Relaxed structures: F-43m BP(110) on R-3m KPrTe2(10-14)

3 cells of BP(110) on 1 of KPrTe2(10-14), with [001] along [1-210]; the film is strained by +2.2% and +1.2% in the plane and −0.4% along its normal. The learned potential PET-MAD placed the film on the substrate, for up to three pairs of terminations. DFT then relaxed up to 6 Å on each side of the interface, with the rest of the substrate held and the rest of the film rigid, and the same atoms of each slab alone.

The strained slab of F-43m BP(110) alone (42 B and 42 P atoms), relaxed in r2SCAN+rVV10:
84
Lattice="4.6261 0 0 0 9.7197 0 0 0 34.56" pbc="T T F"
P 0.403 2.562 6.822
P 0.403 5.802 6.822
P 0.404 9.042 6.822
B 1.344 0.943 7.278
B 1.343 4.182 7.279
B 1.344 7.422 7.278
P 2.784 0.942 8.503
B 3.894 2.562 8.504
P 2.784 4.182 8.503
B 3.894 5.801 8.504
P 2.784 7.422 8.503
B 3.894 9.041 8.503
B 1.574 0.942 10.109
P 0.429 2.563 10.098
B 1.575 4.182 10.109
P 0.429 5.802 10.098
B 1.574 7.422 10.109
P 0.429 9.042 10.098
P 2.746 0.943 11.697
B 3.897 2.563 11.698
P 2.746 4.182 11.698
B 3.897 5.802 11.698
P 2.746 7.422 11.697
B 3.897 9.042 11.698
B 1.579 0.943 13.294
P 0.429 2.563 13.293
B 1.579 4.183 13.294
P 0.429 5.803 13.293
B 1.579 7.422 13.294
P 0.429 9.043 13.293
P 2.742 0.943 14.887
B 3.893 2.563 14.887
P 2.742 4.183 14.887
B 3.893 5.802 14.887
P 2.742 7.423 14.887
B 3.893 9.042 14.887
B 1.579 0.943 16.481
P 0.429 2.563 16.481
B 1.579 4.183 16.481
P 0.429 5.803 16.481
B 1.579 7.422 16.481
P 0.429 9.043 16.481
P 2.742 0.943 18.075
B 3.893 2.563 18.075
P 2.742 4.183 18.075
B 3.893 5.802 18.075
P 2.742 7.423 18.075
B 3.893 9.042 18.075
B 1.579 0.943 19.669
P 0.429 2.563 19.668
B 1.579 4.183 19.669
P 0.429 5.803 19.668
B 1.579 7.422 19.669
P 0.429 9.043 19.668
P 2.742 0.943 21.262
B 3.893 2.563 21.263
P 2.742 4.183 21.262
B 3.893 5.802 21.263
P 2.742 7.423 21.262
B 3.893 9.042 21.263
B 1.579 0.943 22.856
P 0.429 2.563 22.856
B 1.579 4.183 22.856
P 0.429 5.803 22.856
B 1.579 7.422 22.856
P 0.429 9.043 22.856
B 3.89 2.563 24.444
B 3.89 5.802 24.444
B 3.89 9.042 24.444
P 2.741 0.943 24.451
P 2.741 4.183 24.451
P 2.741 7.423 24.451
P 0.474 2.563 26.046
P 0.474 5.803 26.046
P 0.474 9.043 26.046
B 1.586 0.941 26.058
B 1.586 4.181 26.058
B 1.586 7.421 26.058
B 3.67 2.563 27.285
B 3.67 5.803 27.285
B 3.67 9.043 27.285
P 2.727 0.942 27.738
P 2.727 4.182 27.738
P 2.727 7.422 27.738
